Relaxed structures: Fm-3m LiF(100) on P-4m2 Ga2AsP(100) [zincblende (110)]

8 cells of LiF(100) on 3 of Ga2AsP(100), with [011] along [001]; the film is strained by +4.6% and −0.9% in the plane and −1.0% along its normal. The learned potential PET-MAD placed the film on the substrate, for up to three pairs of terminations. DFT then relaxed up to 6 Å on each side of the interface, with the rest of the substrate held and the rest of the film rigid, and the same atoms of each slab alone.

The interface (18 As, 72 F, 36 Ga, 72 Li and 18 P atoms), relaxed in r2SCAN+rVV10:
216
Lattice="0 5.5611 0 -11.7367 0 0 0 0 53.76" pbc="T T F"
As -7.824 0.17 6.753
As -3.912 0.17 6.753
As 0 0.17 6.753
Ga -9.781 4.547 7.488
Ga -5.869 4.547 7.488
Ga -1.956 4.547 7.488
Ga -11.73 1.435 8.875
Ga -7.818 1.435 8.875
Ga -3.906 1.435 8.875
P -9.775 2.784 9.022
P -5.863 2.784 9.022
P -1.951 2.784 9.022
As -11.733 0.038 10.914
As -7.821 0.038 10.914
As -3.908 0.038 10.914
Ga -9.776 4.15 10.972
Ga -5.864 4.15 10.972
Ga -1.952 4.15 10.972
Ga -7.824 1.439 12.9
Ga -3.912 1.439 12.9
Ga 0 1.439 12.9
P -9.781 2.781 12.9
P -5.868 2.781 12.9
P -1.956 2.781 12.9
As -7.824 0 14.856
As -3.912 0 14.856
As 0 0 14.856
Ga -9.781 4.122 14.856
Ga -5.868 4.122 14.856
Ga -1.956 4.122 14.856
Ga -7.824 1.439 16.812
Ga -3.912 1.439 16.812
Ga 0 1.439 16.812
P -9.781 2.781 16.812
P -5.868 2.781 16.812
P -1.956 2.781 16.812
As -7.824 0 18.768
As -3.912 0 18.768
As 0 0 18.768
Ga -9.781 4.122 18.768
Ga -5.868 4.122 18.768
Ga -1.956 4.122 18.768
Ga -7.824 1.439 20.724
Ga -3.912 1.439 20.724
Ga 0 1.439 20.724
P -9.781 2.781 20.724
P -5.868 2.781 20.724
P -1.956 2.781 20.724
As -7.824 0 22.68
As -3.912 0 22.68
As 0 0 22.68
Ga -9.781 4.122 22.68
Ga -5.868 4.122 22.68
Ga -1.956 4.122 22.68
Ga -0.004 1.444 24.629
P -9.779 2.783 24.623
P -5.871 2.775 24.613
P -1.965 2.784 24.624
Ga -7.832 1.431 24.654
Ga -3.911 1.429 24.656
Ga -5.875 4.131 26.541
As -7.815 0.009 26.646
Ga -9.743 4.11 26.59
Ga -2.006 4.109 26.594
As -0.006 5.497 26.571
As -3.934 0.01 26.651
Ga -0.008 1.763 28.099
Ga -7.79 1.686 28.415
Ga -3.97 1.691 28.421
P -9.789 2.901 28.6
P -1.963 2.9 28.604
P -5.883 2.992 28.56
F -7.558 1.091 30.518
F -4.22 1.115 30.511
Li -5.953 5.287 30.975
Li -5.932 2.803 31.107
Li -9.038 2.722 31.198
Li -2.842 2.707 31.201
Li -8.968 5.388 31.192
Li -2.894 5.388 31.203
F -10.373 1.255 31.311
F -1.478 1.254 31.323
Li -0.073 2.688 31.329
F -7.457 3.993 31.267
F -4.413 4.007 31.272
F -10.393 4.084 31.416
F -1.482 4.082 31.425
Li -0.067 5.437 31.384
F -5.933 2.576 33.088
Li -7.418 4.037 33.148
Li -4.453 4.039 33.148
F -5.936 5.479 33.062
Li -10.334 1.267 33.228
Li -1.535 1.264 33.232
F -8.83 2.616 33.208
F -3.039 2.615 33.211
F -8.816 5.458 33.21
F -3.051 5.46 33.218
Li -7.402 1.247 33.265
Li -4.465 1.246 33.267
F -0.064 2.652 33.301
Li -1.524 4.049 33.274
Li -10.349 4.051 33.27
F -0.063 5.45 33.325
F -10.313 1.26 35.209
F -7.376 1.254 35.188
F -4.496 1.254 35.19
F -1.556 1.261 35.211
Li -8.87 2.647 35.183
Li -3.006 2.648 35.184
Li -0.07 2.641 35.204
Li -5.937 2.651 35.179
F -10.309 4.041 35.207
F -7.374 4.035 35.157
F -4.497 4.035 35.158
F -1.56 4.04 35.208
Li -8.866 5.429 35.185
Li -5.937 5.416 35.186
Li -3.008 5.428 35.186
Li -0.068 5.441 35.213
Li -10.338 1.257 37.154
Li -7.404 1.257 37.154
Li -4.469 1.257 37.154
Li -1.535 1.257 37.154
F -8.87 2.647 37.154
F -5.936 2.647 37.154
F -3.002 2.647 37.154
F -0.068 2.647 37.154
Li -10.338 4.037 37.154
Li -7.404 4.037 37.154
Li -4.469 4.037 37.154
Li -1.535 4.037 37.154
F -8.87 5.428 37.154
F -5.936 5.428 37.154
F -3.002 5.428 37.154
F -0.068 5.428 37.154
F -10.338 1.257 39.117
F -7.404 1.257 39.117
F -4.469 1.257 39.117
F -1.535 1.257 39.117
Li -8.87 2.647 39.117
Li -5.936 2.647 39.117
Li -3.002 2.647 39.117
Li -0.068 2.647 39.117
F -10.338 4.037 39.117
F -7.404 4.037 39.117
F -4.469 4.037 39.117
F -1.535 4.037 39.117
Li -8.87 5.428 39.117
Li -5.936 5.428 39.117
Li -3.002 5.428 39.117
Li -0.068 5.428 39.117
Li -10.338 1.257 41.079
Li -7.404 1.257 41.079
Li -4.469 1.257 41.079
Li -1.535 1.257 41.079
F -8.87 2.647 41.079
F -5.936 2.647 41.079
F -3.002 2.647 41.079
F -0.068 2.647 41.079
Li -10.338 4.037 41.079
Li -7.404 4.037 41.079
Li -4.469 4.037 41.079
Li -1.535 4.037 41.079
F -8.87 5.428 41.079
F -5.936 5.428 41.079
F -3.002 5.428 41.079
F -0.068 5.428 41.079
F -10.338 1.257 43.042
F -7.404 1.257 43.042
F -4.469 1.257 43.042
F -1.535 1.257 43.042
Li -8.87 2.647 43.042
Li -5.936 2.647 43.042
Li -3.002 2.647 43.042
Li -0.068 2.647 43.042
F -10.338 4.037 43.042
F -7.404 4.037 43.042
F -4.469 4.037 43.042
F -1.535 4.037 43.042
Li -8.87 5.428 43.042
Li -5.936 5.428 43.042
Li -3.002 5.428 43.042
Li -0.068 5.428 43.042
Li -10.333 1.259 45.02
Li -7.399 1.259 45.02
Li -4.464 1.259 45.02
Li -1.53 1.259 45.02
F -8.869 2.646 45.008
F -5.935 2.646 45.008
F -3.001 2.646 45.008
F -0.066 2.646 45.008
Li -10.333 4.04 45.02
Li -7.399 4.04 45.02
Li -4.464 4.04 45.02
Li -1.53 4.04 45.02
F -8.869 5.427 45.008
F -5.935 5.427 45.008
F -3.001 5.427 45.008
F -0.066 5.427 45.008
Li -8.87 2.645 46.935
Li -5.936 2.645 46.935
Li -3.002 2.645 46.935
Li -0.067 2.645 46.935
Li -8.87 5.426 46.935
Li -5.936 5.426 46.935
Li -3.002 5.426 46.935
Li -0.067 5.426 46.935
F -10.333 1.256 47.014
F -7.399 1.256 47.014
F -4.465 1.256 47.014
F -1.531 1.256 47.014
F -10.333 4.037 47.014
F -7.399 4.037 47.014
F -4.465 4.037 47.014
F -1.531 4.037 47.014

The strained slab of Fm-3m LiF(100) alone (72 F and 72 Li atoms), relaxed in r2SCAN+rVV10:
144
Lattice="0 5.5611 0 -11.7367 0 0 0 0 30.24" pbc="T T F"
F -10.35 1.248 7.239
F -7.416 1.248 7.24
F -4.48 1.247 7.24
F -1.547 1.248 7.24
F -10.349 4.029 7.239
F -7.414 4.028 7.24
F -4.483 4.028 7.24
F -1.548 4.028 7.239
Li -8.887 2.634 7.299
Li -5.951 2.639 7.3
Li -3.015 2.634 7.299
Li -0.084 2.636 7.299
Li -8.887 5.416 7.299
Li -5.953 5.416 7.3
Li -3.02 5.416 7.299
Li -0.084 5.417 7.299
Li -10.353 1.248 9.217
Li -7.418 1.247 9.218
Li -4.486 1.248 9.218
Li -1.551 1.247 9.218
F -8.883 2.639 9.23
F -5.949 2.638 9.231
F -3.014 2.638 9.23
F -0.081 2.639 9.23
Li -10.353 4.029 9.219
Li -7.42 4.028 9.217
Li -4.484 4.028 9.217
Li -1.551 4.028 9.218
F -8.883 5.419 9.23
F -5.949 5.419 9.231
F -3.015 5.419 9.23
F -0.081 5.419 9.23
F -10.351 1.249 11.194
F -7.417 1.249 11.194
F -4.482 1.249 11.194
F -1.548 1.249 11.194
Li -8.887 2.638 11.195
Li -5.953 2.639 11.195
Li -3.019 2.639 11.195
Li -0.084 2.638 11.194
F -10.351 4.029 11.194
F -7.417 4.029 11.194
F -4.482 4.029 11.194
F -1.548 4.029 11.194
Li -8.887 5.419 11.195
Li -5.954 5.419 11.195
Li -3.019 5.419 11.195
Li -0.085 5.42 11.194
Li -10.352 1.25 13.161
Li -7.418 1.25 13.161
Li -4.484 1.25 13.161
Li -1.55 1.25 13.161
F -8.885 2.64 13.161
F -5.951 2.64 13.161
F -3.017 2.64 13.161
F -0.083 2.64 13.161
Li -10.352 4.03 13.161
Li -7.418 4.03 13.161
Li -4.484 4.03 13.161
Li -1.55 4.03 13.161
F -8.885 5.42 13.161
F -5.951 5.42 13.161
F -3.017 5.42 13.161
F -0.083 5.42 13.161
F -10.352 1.25 15.123
F -7.418 1.25 15.123
F -4.484 1.25 15.123
F -1.55 1.25 15.123
Li -8.885 2.64 15.123
Li -5.951 2.64 15.123
Li -3.017 2.64 15.123
Li -0.083 2.64 15.123
F -10.352 4.03 15.123
F -7.418 4.03 15.123
F -4.484 4.03 15.123
F -1.55 4.03 15.123
Li -8.885 5.42 15.123
Li -5.951 5.42 15.123
Li -3.017 5.42 15.123
Li -0.083 5.42 15.123
Li -10.352 1.25 17.086
Li -7.418 1.25 17.086
Li -4.484 1.25 17.086
Li -1.55 1.25 17.086
F -8.885 2.64 17.086
F -5.951 2.64 17.086
F -3.017 2.64 17.086
F -0.083 2.64 17.086
Li -10.352 4.03 17.086
Li -7.418 4.03 17.086
Li -4.484 4.03 17.086
Li -1.55 4.03 17.086
F -8.885 5.42 17.086
F -5.951 5.42 17.086
F -3.017 5.42 17.086
F -0.083 5.42 17.086
F -10.352 1.25 19.048
F -7.418 1.25 19.048
F -4.484 1.25 19.048
F -1.55 1.25 19.048
Li -8.885 2.64 19.048
Li -5.951 2.64 19.048
Li -3.017 2.64 19.048
Li -0.083 2.64 19.048
F -10.352 4.03 19.048
F -7.418 4.03 19.048
F -4.484 4.03 19.048
F -1.55 4.03 19.048
Li -8.885 5.42 19.048
Li -5.951 5.42 19.048
Li -3.017 5.42 19.048
Li -0.083 5.42 19.048
Li -10.347 1.252 21.026
Li -7.413 1.252 21.026
Li -4.479 1.252 21.026
Li -1.545 1.252 21.026
F -8.884 2.639 21.015
F -5.949 2.639 21.015
F -3.015 2.639 21.015
F -0.081 2.639 21.015
Li -10.347 4.033 21.026
Li -7.413 4.033 21.026
Li -4.479 4.033 21.026
Li -1.545 4.033 21.026
F -8.884 5.42 21.015
F -5.949 5.42 21.015
F -3.015 5.42 21.015
F -0.081 5.42 21.015
Li -8.885 2.638 22.941
Li -5.951 2.638 22.941
Li -3.016 2.638 22.941
Li -0.082 2.638 22.941
Li -8.885 5.419 22.941
Li -5.951 5.419 22.941
Li -3.016 5.419 22.941
Li -0.082 5.419 22.941
F -10.348 1.249 23.02
F -7.414 1.249 23.02
F -4.48 1.249 23.02
F -1.545 1.249 23.02
F -10.348 4.03 23.02
F -7.414 4.03 23.02
F -4.48 4.03 23.02
F -1.545 4.03 23.02

The interface (18 As, 72 F, 36 Ga, 72 Li and 18 P atoms), relaxed in r2SCAN+rVV10:
216
Lattice="0 5.5611 0 -11.7367 0 0 0 0 53.76" pbc="T T F"
P -9.78 2.947 6.663
P -5.868 2.947 6.663
P -1.956 2.947 6.663
Ga -7.826 1.808 7.205
Ga -3.914 1.808 7.205
Ga -0.001 1.808 7.205
Ga -9.775 4.116 8.731
Ga -5.863 4.116 8.731
Ga -1.951 4.116 8.731
As -11.732 5.553 8.775
As -7.82 5.553 8.775
As -3.907 5.553 8.775
Ga -11.735 1.444 10.746
Ga -7.823 1.444 10.746
Ga -3.91 1.444 10.746
P -9.779 2.796 10.732
P -5.867 2.796 10.732
P -1.955 2.796 10.732
As -7.824 0 12.693
As -3.912 0 12.693
As 0 0 12.693
Ga -9.781 4.122 12.693
Ga -5.868 4.122 12.693
Ga -1.956 4.122 12.693
Ga -7.824 1.439 14.649
Ga -3.912 1.439 14.649
Ga 0 1.439 14.649
P -9.781 2.781 14.649
P -5.868 2.781 14.649
P -1.956 2.781 14.649
As -7.824 0 16.605
As -3.912 0 16.605
As 0 0 16.605
Ga -9.781 4.122 16.605
Ga -5.868 4.122 16.605
Ga -1.956 4.122 16.605
Ga -7.824 1.439 18.561
Ga -3.912 1.439 18.561
Ga 0 1.439 18.561
P -9.781 2.781 18.561
P -5.868 2.781 18.561
P -1.956 2.781 18.561
As -7.824 0 20.517
As -3.912 0 20.517
As 0 0 20.517
Ga -9.781 4.122 20.517
Ga -5.868 4.122 20.517
Ga -1.956 4.122 20.517
Ga -7.824 1.439 22.473
Ga -3.912 1.439 22.473
Ga 0 1.439 22.473
P -9.781 2.781 22.473
P -5.868 2.781 22.473
P -1.956 2.781 22.473
As -7.825 0.021 24.445
Ga -9.79 4.148 24.391
Ga -5.86 4.149 24.391
Ga -1.956 4.12 24.447
As -3.898 0.025 24.455
As -0.013 0.025 24.454
P -9.796 2.76 26.327
P -5.854 2.762 26.328
Ga -7.825 1.441 26.442
P -1.955 2.811 26.445
Ga -3.873 1.429 26.466
Ga -0.038 1.428 26.464
Ga -9.797 4.513 27.836
Ga -5.851 4.514 27.839
Ga -1.956 4.348 28.274
As -7.824 0.125 28.524
As -11.719 0.163 28.539
As -3.928 0.165 28.54
F -1.948 3.584 30.13
Li -3.49 2.673 31.141
Li -0.386 2.662 31.142
Li -3.603 0.082 31.283
Li -0.258 0.08 31.282
F -1.928 1.147 31.324
F -10.728 4.144 31.319
F -4.875 4.147 31.324
Li -9.2 0.018 31.37
Li -6.396 0.018 31.376
F -10.654 1.406 31.405
F -4.944 1.409 31.409
Li -9.227 2.775 31.44
Li -6.374 2.776 31.443
F -7.799 4.156 31.411
F -7.798 1.417 31.473
Li -1.933 1.343 33.221
F -3.339 2.778 33.227
F -0.524 2.778 33.226
Li -10.719 1.381 33.319
Li -4.884 1.386 33.321
Li -10.751 4.144 33.279
Li -4.853 4.148 33.283
Li -7.801 4.172 33.348
F -9.276 5.544 33.35
F -3.382 5.499 33.28
F -0.477 5.499 33.281
Li -7.804 1.381 33.364
F -9.281 2.782 33.371
F -6.319 2.783 33.373
Li -1.933 4.138 33.436
F -6.322 5.545 33.351
F -10.758 1.375 35.279
F -7.8 1.375 35.305
F -4.84 1.375 35.28
F -1.931 1.367 35.263
Li -3.396 2.749 35.281
Li -0.469 2.749 35.281
Li -9.274 2.772 35.297
Li -6.329 2.774 35.298
F -10.759 4.148 35.285
F -4.84 4.149 35.286
F -1.93 4.144 35.302
F -7.8 4.159 35.307
Li -9.274 5.538 35.288
Li -6.327 5.54 35.289
Li -3.404 5.546 35.282
Li -0.459 5.545 35.281
Li -10.733 1.372 37.255
Li -7.799 1.372 37.255
Li -4.865 1.372 37.255
Li -1.931 1.372 37.255
F -9.266 2.762 37.255
F -6.332 2.762 37.255
F -3.398 2.762 37.255
F -0.464 2.762 37.255
Li -10.733 4.152 37.255
Li -7.799 4.152 37.255
Li -4.865 4.152 37.255
Li -1.931 4.152 37.255
F -9.266 5.543 37.255
F -6.332 5.543 37.255
F -3.398 5.543 37.255
F -0.464 5.543 37.255
F -10.733 1.372 39.217
F -7.799 1.372 39.217
F -4.865 1.372 39.217
F -1.931 1.372 39.217
Li -9.266 2.762 39.217
Li -6.332 2.762 39.217
Li -3.398 2.762 39.217
Li -0.464 2.762 39.217
F -10.733 4.152 39.217
F -7.799 4.152 39.217
F -4.865 4.152 39.217
F -1.931 4.152 39.217
Li -9.266 5.543 39.217
Li -6.332 5.543 39.217
Li -3.398 5.543 39.217
Li -0.464 5.543 39.217
Li -10.733 1.372 41.179
Li -7.799 1.372 41.179
Li -4.865 1.372 41.179
Li -1.931 1.372 41.179
F -9.266 2.762 41.179
F -6.332 2.762 41.179
F -3.398 2.762 41.179
F -0.464 2.762 41.179
Li -10.733 4.152 41.179
Li -7.799 4.152 41.179
Li -4.865 4.152 41.179
Li -1.931 4.152 41.179
F -9.266 5.543 41.179
F -6.332 5.543 41.179
F -3.398 5.543 41.179
F -0.464 5.543 41.179
F -10.733 1.372 43.142
F -7.799 1.372 43.142
F -4.865 1.372 43.142
F -1.931 1.372 43.142
Li -9.266 2.762 43.142
Li -6.332 2.762 43.142
Li -3.398 2.762 43.142
Li -0.464 2.762 43.142
F -10.733 4.152 43.142
F -7.799 4.152 43.142
F -4.865 4.152 43.142
F -1.931 4.152 43.142
Li -9.266 5.543 43.142
Li -6.332 5.543 43.142
Li -3.398 5.543 43.142
Li -0.464 5.543 43.142
Li -10.729 1.374 45.12
Li -7.794 1.374 45.12
Li -4.86 1.374 45.12
Li -1.926 1.374 45.12
F -9.265 2.761 45.108
F -6.331 2.761 45.108
F -3.397 2.761 45.108
F -0.462 2.761 45.108
Li -10.729 4.155 45.12
Li -7.794 4.155 45.12
Li -4.86 4.155 45.12
Li -1.926 4.155 45.12
F -9.265 5.542 45.108
F -6.331 5.542 45.108
F -3.397 5.542 45.108
F -0.462 5.542 45.108
Li -9.266 2.76 47.035
Li -6.332 2.76 47.035
Li -3.397 2.76 47.035
Li -0.463 2.76 47.035
Li -9.266 5.541 47.035
Li -6.332 5.541 47.035
Li -3.397 5.541 47.035
Li -0.463 5.541 47.035
F -10.729 1.371 47.114
F -7.795 1.371 47.114
F -4.861 1.371 47.114
F -1.927 1.371 47.114
F -10.729 4.152 47.114
F -7.795 4.152 47.114
F -4.861 4.152 47.114
F -1.927 4.152 47.114
